Relaxed crystal structures

MgMnSiO4 (Pnma), relaxed in r2SCAN+U+rVV10:
{"group": "Pnma", "cell": {"a": 10.489, "b": 6.122, "c": 4.778}, "sites": [["Mg", "4a", 0, 0, 0], ["Mn", "4c", 0.2212, 0.25, 0.4841], ["Si", "4c", 0.4107, 0.25, 0.9212], ["O", "4c", 0.0521, 0.25, 0.7341], ["O", "4c", 0.416, 0.25, 0.259], ["O", "8d", 0.157, 0.5367, 0.2761]]}

CdMnGeO4 (Pnma), relaxed in r2SCAN+U+rVV10:
{"group": "Pnma", "cell": {"a": 11.045, "b": 6.42, "c": 5.103}, "sites": [["Mn", "4a", 0, 0, 0], ["Cd", "4c", 0.2216, 0.25, 0.4872], ["Ge", "4c", 0.4083, 0.25, 0.9293], ["O", "4c", 0.052, 0.25, 0.7328], ["O", "4c", 0.4132, 0.25, 0.2695], ["O", "8d", 0.1585, 0.5337, 0.2702]]}

CuMnVO4 (Pnma), relaxed in r2SCAN+U+rVV10:
{"group": "Pnma", "cell": {"a": 10.817, "b": 6.126, "c": 5.01}, "sites": [["Cu", "4a", 0, 0, 0], ["Mn", "4c", 0.2278, 0.25, 0.5373], ["V", "4c", 0.4029, 0.25, 0.97], ["O", "4c", 0.0451, 0.25, 0.6872], ["O", "4c", 0.4132, 0.25, 0.3229], ["O", "8d", 0.18, 0.5344, 0.3404]]}

LiMnVO4 (Pnma), relaxed in r2SCAN+U+rVV10:
{"group": "Pnma", "cell": {"a": 10.525, "b": 6.151, "c": 4.897}, "sites": [["Li", "4a", 0, 0, 0], ["Mn", "4c", 0.2274, 0.25, 0.4784], ["V", "4c", 0.4109, 0.25, 0.9198], ["O", "4c", 0.06, 0.25, 0.7167], ["O", "4c", 0.408, 0.25, 0.2689], ["O", "8d", 0.1633, 0.5292, 0.2721]]}

ZnMnGeO4 (Pnma), relaxed in r2SCAN+U+rVV10:
{"group": "Pnma", "cell": {"a": 10.634, "b": 6.167, "c": 4.963}, "sites": [["Zn", "4a", 0, 0, 0], ["Mn", "4c", 0.2232, 0.25, 0.4883], ["Ge", "4c", 0.4092, 0.25, 0.9307], ["O", "4c", 0.0583, 0.25, 0.7365], ["O", "4c", 0.4116, 0.25, 0.2807], ["O", "8d", 0.16, 0.5251, 0.2676]]}

ZnMnGeO4 (Pnma), relaxed in r2SCAN+U:
{"group": "Pnma", "cell": {"a": 10.696, "b": 6.188, "c": 4.972}, "sites": [["Zn", "4a", 0, 0, 0], ["Mn", "4c", 0.2231, 0.25, 0.489], ["Ge", "4c", 0.4094, 0.25, 0.9307], ["O", "4c", 0.0577, 0.25, 0.7363], ["O", "4c", 0.4115, 0.25, 0.2804], ["O", "8d", 0.1596, 0.5255, 0.2686]]}

CdMnGeO4 (Pnma), relaxed in r2SCAN+U+rVV10:
{"group": "Pnma", "cell": {"a": 10.779, "b": 6.42, "c": 5.167}, "sites": [["Cd", "4a", 0, 0, 0], ["Mn", "4c", 0.2188, 0.25, 0.4889], ["Ge", "4c", 0.3964, 0.25, 0.9382], ["O", "4c", 0.0495, 0.25, 0.6957], ["O", "4c", 0.396, 0.25, 0.2752], ["O", "8d", 0.1719, 0.5339, 0.2813]]}

CaMnGeO4 (Pnma), relaxed in r2SCAN+U+rVV10:
{"group": "Pnma", "cell": {"a": 11.254, "b": 6.499, "c": 5.098}, "sites": [["Mn", "4a", 0, 0, 0], ["Ca", "4c", 0.224, 0.25, 0.4881], ["Ge", "4c", 0.4129, 0.25, 0.925], ["O", "4c", 0.0536, 0.25, 0.737], ["O", "4c", 0.4145, 0.25, 0.2663], ["O", "8d", 0.1547, 0.536, 0.2718]]}

NaMnVO4 (Pnma), relaxed in r2SCAN+U+rVV10:
{"group": "Pnma", "cell": {"a": 9.509, "b": 6.821, "c": 5.267}, "sites": [["Mn", "4a", 0, 0, 0], ["Na", "4c", 0.3533, 0.25, 0.9885], ["V", "4c", 0.1804, 0.25, 0.4821], ["O", "4c", 0.1231, 0.25, 0.7946], ["O", "4c", 0.3632, 0.25, 0.4394], ["O", "8d", 0.1147, 0.0526, 0.3281]]}

MnFeGeO4 (Pnma), relaxed in r2SCAN+U+rVV10:
{"group": "Pnma", "cell": {"a": 10.659, "b": 6.173, "c": 5.026}, "sites": [["Fe", "4a", 0, 0, 0], ["Mn", "4c", 0.2221, 0.25, 0.4944], ["Ge", "4c", 0.406, 0.25, 0.9357], ["O", "4c", 0.0556, 0.25, 0.7234], ["O", "4c", 0.4115, 0.25, 0.2839], ["O", "8d", 0.1633, 0.5259, 0.2751]]}

MnFeGeO4 (Pnma), relaxed in r2SCAN+U+rVV10:
{"group": "Pnma", "cell": {"a": 10.491, "b": 6.231, "c": 5.027}, "sites": [["Mn", "4a", 0, 0, 0], ["Fe", "4c", 0.2202, 0.25, 0.4844], ["Ge", "4c", 0.399, 0.25, 0.9376], ["O", "4c", 0.0529, 0.25, 0.7152], ["O", "4c", 0.4054, 0.25, 0.2826], ["O", "8d", 0.1706, 0.5265, 0.277]]}

PbMnGeO4 (Pnma), relaxed in r2SCAN+U+rVV10:
{"group": "Pnma", "cell": {"a": 11.78, "b": 6.886, "c": 5.082}, "sites": [["Mn", "4a", 0, 0, 0], ["Pb", "4c", 0.2206, 0.25, 0.4704], ["Ge", "4c", 0.4277, 0.25, 0.9254], ["O", "4c", 0.0603, 0.25, 0.7508], ["O", "4c", 0.4405, 0.25, 0.2653], ["O", "8d", 0.1402, 0.5479, 0.2808]]}

PbMnGeO4 (Pnma), relaxed in r2SCAN+U+rVV10:
{"group": "Pnma", "cell": {"a": 9.483, "b": 7.23, "c": 5.611}, "sites": [["Mn", "4a", 0, 0, 0], ["Pb", "4c", 0.3415, 0.25, 0.9386], ["Ge", "4c", 0.1823, 0.25, 0.4522], ["O", "4c", 0.1129, 0.25, 0.7462], ["O", "4c", 0.3678, 0.25, 0.4892], ["O", "8d", 0.1325, 0.0582, 0.2825]]}

CdMnGeO4 (Pnma), relaxed in r2SCAN+U+rVV10:
{"group": "Pnma", "cell": {"a": 9.649, "b": 6.674, "c": 5.335}, "sites": [["Mn", "4a", 0, 0, 0], ["Cd", "4c", 0.3441, 0.25, 1.0003], ["Ge", "4c", 0.1787, 0.25, 0.4878], ["O", "4c", 0.1309, 0.25, 0.8063], ["O", "4c", 0.3598, 0.25, 0.4179], ["O", "8d", 0.1142, 0.0399, 0.3294]]}

HgMnGeO4 (Pnma), relaxed in r2SCAN+U+rVV10:
{"group": "Pnma", "cell": {"a": 9.684, "b": 6.711, "c": 5.387}, "sites": [["Mn", "4a", 0, 0, 0], ["Hg", "4c", 0.3511, 0.25, -0.0001], ["Ge", "4c", 0.1792, 0.25, 0.4894], ["O", "4c", 0.1248, 0.25, 0.8005], ["O", "4c", 0.3606, 0.25, 0.4278], ["O", "8d", 0.1159, 0.0429, 0.3251]]}

CdMnGeO4 (P4122), relaxed in r2SCAN+U+rVV10:
{"group": "P4_122", "cell": {"a": 6.249, "c": 8.486}, "sites": [["Mn", "4a", 0, 0.2621, 0], ["Ge", "4b", 0.5, 0.2622, 0], ["Cd", "4c", 0.2413, 0.2413, 0.375], ["O", "8d", 0.9392, 0.2782, 0.2545], ["O", "8d", 0.5197, 0.2802, 0.2246]]}

CdMnGeO4 (Imma), relaxed in r2SCAN+U+rVV10:
{"group": "Imma", "cell": {"a": 6.113, "b": 12.31, "c": 8.962}, "sites": [["Mn", "4a", 0, 0, 0], ["Mn", "4e", 0, 0.25, 0.963], ["Cd", "8g", 0.25, 0.1231, 0.25], ["Ge", "8h", 0, 0.1213, 0.6193], ["O", "4e", 0, 0.25, 0.199], ["O", "4e", 0, 0.25, 0.7197], ["O", "8h", 0, 0.9839, 0.2479], ["O", "16j", 0.2583, 0.1226, 0.9874]]}
